Relaxed structures: Fm-3m Au(111) on Fd-3m LaNi2(111)

3 cells of Au(111) on 1 of LaNi2(111), with [11-2] along [10-1]; the film is strained by +2.2% and +2.2% in the plane and −2.9% along its normal. The learned potential PET-MAD placed the film on the substrate, for up to three pairs of terminations. DFT then relaxed up to 6 Å on each side of the interface, with the rest of the substrate held and the rest of the film rigid, and the same atoms of each slab alone.

The interface (15 Au, 6 La and 12 Ni atoms), relaxed in r2SCAN+rVV10:
33
Lattice="5.1454 0 0 -2.5727 4.4561 0 0 0 38.4" pbc="T T F"
La 0.014 0.01 7.592
Ni -1.26 2.237 9.117
Ni 1.276 2.239 9.117
Ni 0.013 4.435 9.119
La -2.566 4.451 10.701
Ni 0.005 2.968 11.21
La 2.575 1.481 11.715
Ni 0 1.485 13.278
Ni -1.286 3.713 13.278
Ni 1.286 3.713 13.278
La 2.573 1.486 14.874
Ni 5.144 0.001 15.34
La -0.008 2.977 15.972
Ni 1.267 0.725 17.415
Ni 3.888 0.733 17.412
Ni 2.577 2.997 17.416
Ni 2.574 1.483 19.302
La 0.025 2.969 19.278
Au 3.053 2.991 21.43
Au 3.63 0.344 21.464
Au 1.055 1.163 21.463
Au 0 2.973 23.592
Au 2.58 1.49 23.912
Au -2.557 4.449 23.879
Au -0.848 1.479 26.124
Au 1.725 2.964 26.124
Au -0.848 4.449 26.124
Au 0.869 1.475 28.419
Au -1.704 2.96 28.419
Au 0.869 4.446 28.419
Au 2.585 1.475 30.765
Au 0.012 2.961 30.765
Au -2.56 4.446 30.765

The slab of Fd-3m LaNi2(111) alone (6 La and 12 Ni atoms), relaxed in r2SCAN+rVV10:
18
Lattice="5.1454 0 0 -2.5727 4.4561 0 0 0 25.6" pbc="T T F"
La 0.014 0.01 6.98
Ni -1.26 2.237 8.505
Ni 1.276 2.239 8.505
Ni 0.013 4.435 8.507
La -2.566 4.451 10.089
Ni 0.005 2.968 10.599
La 2.575 1.481 11.103
Ni 0 1.485 12.667
Ni -1.286 3.713 12.667
Ni 1.286 3.713 12.667
La 2.583 1.481 14.247
Ni -2.569 4.456 14.73
La 0 2.973 15.368
Ni 1.238 0.725 16.811
Ni 3.896 0.726 16.811
Ni 2.568 3.028 16.811
Ni 2.56 1.498 18.584
La -0.015 2.995 18.751

The strained slab of Fm-3m Au(111) alone (15 Au atoms), relaxed in r2SCAN+rVV10:
15
Lattice="5.1454 0 0 -2.5727 4.4561 0 0 0 22.4" pbc="T T F"
Au 0.867 1.471 6.591
Au -1.704 2.957 6.59
Au 0.867 4.442 6.59
Au 2.589 1.48 8.91
Au 0.016 2.965 8.911
Au -2.557 4.451 8.91
Au -0.84 1.482 11.199
Au 1.733 2.967 11.199
Au -0.84 4.452 11.199
Au 0.877 1.478 13.494
Au -1.696 2.963 13.494
Au 0.877 4.449 13.494
Au 2.593 1.479 15.84
Au 0.021 2.964 15.84
Au -2.552 4.449 15.84

The interface (15 Au, 6 La and 12 Ni atoms), relaxed in r2SCAN+rVV10:
33
Lattice="5.1454 0 0 -2.5727 4.4561 0 0 0 38.4" pbc="T T F"
La 2.577 1.48 7.397
Ni 0.01 2.978 7.474
Ni 0.005 1.422 9.23
Ni -1.337 3.738 9.233
Ni 1.344 3.739 9.236
La 2.579 1.477 10.69
Ni -2.568 4.452 11.323
La 0.004 2.964 11.774
Ni 1.286 0.743 13.355
Ni 3.859 0.743 13.355
Ni 2.573 2.971 13.355
La 0.007 2.984 14.932
Ni 2.586 1.49 15.427
La 0.006 0.018 16.006
Ni 1.269 2.236 17.431
Ni 2.543 0.031 17.494
Ni 3.823 2.23 17.492
La 2.491 4.436 19.253
Au 3.645 2.173 20.859
Au -0.042 4.302 20.858
Au 1.069 1.967 21.547
Au 0.095 0.279 23.572
Au 2.831 1.863 23.673
Au 0.102 3.437 23.671
Au 1.874 0.38 25.946
Au -0.699 1.865 25.946
Au 1.874 3.351 25.946
Au 3.59 0.376 28.241
Au 1.017 1.862 28.241
Au -1.555 3.347 28.241
Au 0.161 0.377 30.587
Au 2.734 1.862 30.587
Au 0.161 3.348 30.587

The slab of Fd-3m LaNi2(111) alone (6 La and 12 Ni atoms), relaxed in r2SCAN+rVV10:
18
Lattice="5.1454 0 0 -2.5727 4.4561 0 0 0 25.6" pbc="T T F"
La 2.577 1.48 6.962
Ni 0.01 2.978 7.039
Ni 0.005 1.422 8.795
Ni -1.337 3.738 8.798
Ni 1.344 3.739 8.8
La 2.579 1.477 10.254
Ni -2.568 4.452 10.888
La 0.004 2.964 11.339
Ni 1.286 0.743 12.92
Ni 3.859 0.743 12.92
Ni 2.573 2.971 12.92
La 0.009 2.954 14.468
Ni 2.576 1.478 15.011
La 2.579 4.443 15.54
Ni 2.554 0.09 17.107
Ni -1.335 2.335 17.098
Ni 1.315 2.348 17.096
La -0.023 0.722 18.679
